Relaxed structures: I4/mmm Sr3Ti2O7(001) on F-43m GaAs(100)

2 cells of Sr3Ti2O7(001) on 2 of GaAs(100), with [110] along [001]; the film is strained by +2.5% and +2.5% in the plane and −1.4% along its normal. The learned potential PET-MAD placed the film on the substrate, for up to three pairs of terminations. DFT then relaxed up to 6 Å on each side of the interface, with the rest of the substrate held and the rest of the film rigid, and the same atoms of each slab alone.

The interface (16 As, 16 Ga, 28 O, 12 Sr and 8 Ti atoms), relaxed in r2SCAN+rVV10:
80
Lattice="3.9949 3.9949 0 -3.9949 3.9949 0 0 0 53.76" pbc="T T F"
Ga -3.994 3.994 6.628
As -0.006 2.286 6.723
As -0.003 5.702 6.722
Ga 1.994 1.995 8.23
Ga 1.993 5.991 8.229
As -2 3.992 9.678
As 1.999 3.991 9.676
Ga 0 0 11.085
Ga 0 3.995 11.085
As 0 1.998 12.497
As 0 5.992 12.497
Ga -1.998 1.998 13.91
Ga 1.998 1.998 13.91
As -1.998 3.995 15.322
As 1.997 3.995 15.322
Ga 0 0 16.735
Ga 0 3.995 16.735
As 0 1.998 18.147
As 0 5.992 18.147
Ga -1.998 1.998 19.559
Ga 1.998 1.998 19.559
As -1.998 3.995 20.972
As 1.997 3.995 20.972
Ga 0 0.018 22.389
Ga 0 3.991 22.379
As 0 2.012 23.809
As 0 5.993 23.773
Ga -1.974 5.971 25.206
Ga 1.974 5.969 25.206
As -2.246 3.992 26.683
As 2.244 3.993 26.685
Ga -0.001 3.811 27.404
O 0.004 3.521 29.273
Sr -2 5.632 29.539
Sr 1.965 5.635 29.542
O 0.003 7.24 29.513
O -0.004 1.501 31.233
O -1.967 3.519 31.332
O 1.981 3.509 31.337
Ti -0.036 7.58 31.273
Ti -0.03 3.586 31.37
O 0.007 5.437 31.41
O 0 3.417 33.251
Sr -2.02 5.528 33.26
Sr 1.984 5.532 33.262
O 0.009 7.482 33.279
O -0.004 1.487 35.184
O -2.001 3.483 35.183
Ti -0.004 3.484 35.217
O 1.994 3.483 35.183
O -0.004 5.481 35.184
Ti -0.003 7.479 35.217
Sr -2.001 5.481 36.931
Sr 1.994 5.481 36.931
O -0.004 3.484 37.143
O -0.004 7.479 37.143
O -2.001 5.482 39.392
O 1.994 5.482 39.392
Sr -0.004 3.483 39.605
Sr -0.004 7.478 39.605
Ti -2.001 5.481 41.319
Ti 1.994 5.481 41.319
O -0.004 1.485 41.353
O -2.003 3.484 41.352
O 1.992 3.484 41.352
O -0.003 5.48 41.353
Sr 0.004 3.484 43.25
O -2.005 5.481 43.265
O 1.99 5.481 43.265
Sr 0.004 7.479 43.25
O -0.006 1.488 45.207
O -1.994 3.482 45.209
O 2.001 3.482 45.209
O -0.006 5.483 45.207
Ti -1.981 5.489 45.253
Ti 2.014 5.489 45.253
Sr 0.016 3.488 46.888
Sr 0.016 7.483 46.888
O -2.01 5.479 47.125
O 1.985 5.479 47.125

The strained slab of I4/mmm Sr3Ti2O7(001) alone (28 O, 12 Sr and 8 Ti atoms), relaxed in r2SCAN+rVV10:
48
Lattice="3.9949 3.9949 0 -3.9949 3.9949 0 0 0 30.72" pbc="T T F"
O 0.083 3.485 6.503
O 0 7.409 6.503
Sr 1.907 5.539 6.734
Sr -2.049 5.586 6.734
O -0.011 1.483 8.404
O -1.986 3.503 8.4
Ti -0.068 3.559 8.382
O -0.009 5.475 8.446
Ti -0.066 7.556 8.382
O 2.011 3.501 8.45
O 0.005 3.462 10.357
Sr -2.028 5.52 10.38
Sr 1.968 5.522 10.379
O 0.032 7.478 10.358
O 0 1.494 12.272
O -1.997 3.49 12.272
Ti 0.001 3.491 12.306
O 1.998 3.49 12.272
O 0 5.489 12.272
Ti 0.001 7.486 12.306
Sr -1.997 5.488 14.02
Sr 1.998 5.488 14.02
O 0.001 3.492 14.232
O 0 7.487 14.232
O -1.997 5.489 16.481
O 1.998 5.489 16.481
Sr 0 3.491 16.694
Sr 0 7.486 16.694
O 0.001 1.493 18.442
O -1.998 3.491 18.441
O 1.996 3.491 18.441
Ti -1.997 5.489 18.408
O 0.001 5.488 18.442
Ti 1.998 5.489 18.408
Sr 0.008 3.492 20.339
Sr 0.008 7.487 20.339
O -2.001 5.489 20.354
O 1.994 5.489 20.354
O -0.002 1.495 22.296
O -1.99 3.489 22.298
O 2.005 3.489 22.298
Ti -1.976 5.497 22.341
O -0.002 5.49 22.296
Ti 2.018 5.497 22.341
Sr 0.02 3.496 23.977
Sr 0.02 7.491 23.977
O -2.006 5.486 24.214
O 1.989 5.486 24.214

The interface (16 As, 16 Ga, 28 O, 12 Sr and 8 Ti atoms), relaxed in r2SCAN+rVV10:
80
Lattice="3.9949 3.9949 0 -3.9949 3.9949 0 0 0 57.6" pbc="T T F"
As 0.002 5.972 7.151
Ga -1.498 5.989 8.936
Ga 1.494 5.989 8.943
As -1.999 3.994 10.263
As 1.998 3.991 10.264
Ga 0 0.022 11.696
Ga -0.001 3.974 11.695
As 0 1.998 13.111
As 0 5.992 13.111
Ga -1.998 1.998 14.523
Ga 1.998 1.998 14.523
As -1.998 3.995 15.935
As 1.997 3.995 15.935
Ga 0 0 17.348
Ga 0 3.995 17.348
As 0 1.998 18.76
As 0 5.992 18.76
Ga -1.998 1.998 20.173
Ga 1.998 1.998 20.173
As -1.998 3.995 21.585
As 1.997 3.995 21.585
Ga 0 0 22.998
Ga 0 3.995 22.998
As -0.001 1.992 24.418
As -0.001 5.991 24.401
Ga -1.981 5.981 25.824
Ga 1.978 5.981 25.826
As -1.98 3.98 27.257
As 1.978 3.978 27.257
Ga -0.001 0.445 28.557
Ga -0.001 3.397 28.609
As -0.007 1.862 30.407
O 0.015 0.079 32.697
O 0.065 4.316 32.705
Sr -2.098 2.271 32.905
Sr 2.052 2.299 32.907
O 0.016 2.214 34.549
Ti -0.033 0.299 34.588
O -1.971 4.23 34.611
O 2.03 4.233 34.64
Ti -0.035 4.28 34.574
O 0.011 6.21 34.69
O 0.039 0.249 36.551
Sr -2.001 2.255 36.567
Sr 1.99 2.254 36.566
O 0.025 4.171 36.556
Ti 0.018 0.228 38.502
O 0.017 2.226 38.468
O -1.98 4.222 38.468
Ti 0.018 4.223 38.502
O 2.015 4.222 38.468
O 0.017 6.221 38.468
Sr -1.98 2.225 40.215
Sr 2.015 2.225 40.215
O 0.017 0.229 40.428
O 0.017 4.224 40.428
O -1.98 2.227 42.677
O 2.015 2.227 42.677
Sr 0.017 0.228 42.89
Sr 0.017 4.223 42.89
Ti -1.98 2.226 44.604
O 0.018 2.225 44.638
Ti 2.015 2.226 44.604
O -1.982 4.224 44.637
O 2.013 4.224 44.637
O 0.018 6.22 44.638
Sr 0.025 0.229 46.535
O -1.984 2.226 46.55
O 2.011 2.226 46.55
Sr 0.025 4.224 46.535
Ti -1.959 2.234 48.537
O 0.015 2.228 48.492
Ti 2.035 2.234 48.537
O -1.973 4.221 48.494
O 2.022 4.221 48.494
O 0.015 6.222 48.492
Sr 0.037 0.233 50.173
Sr 0.037 4.228 50.173
O -1.989 2.223 50.41
O 2.006 2.223 50.41
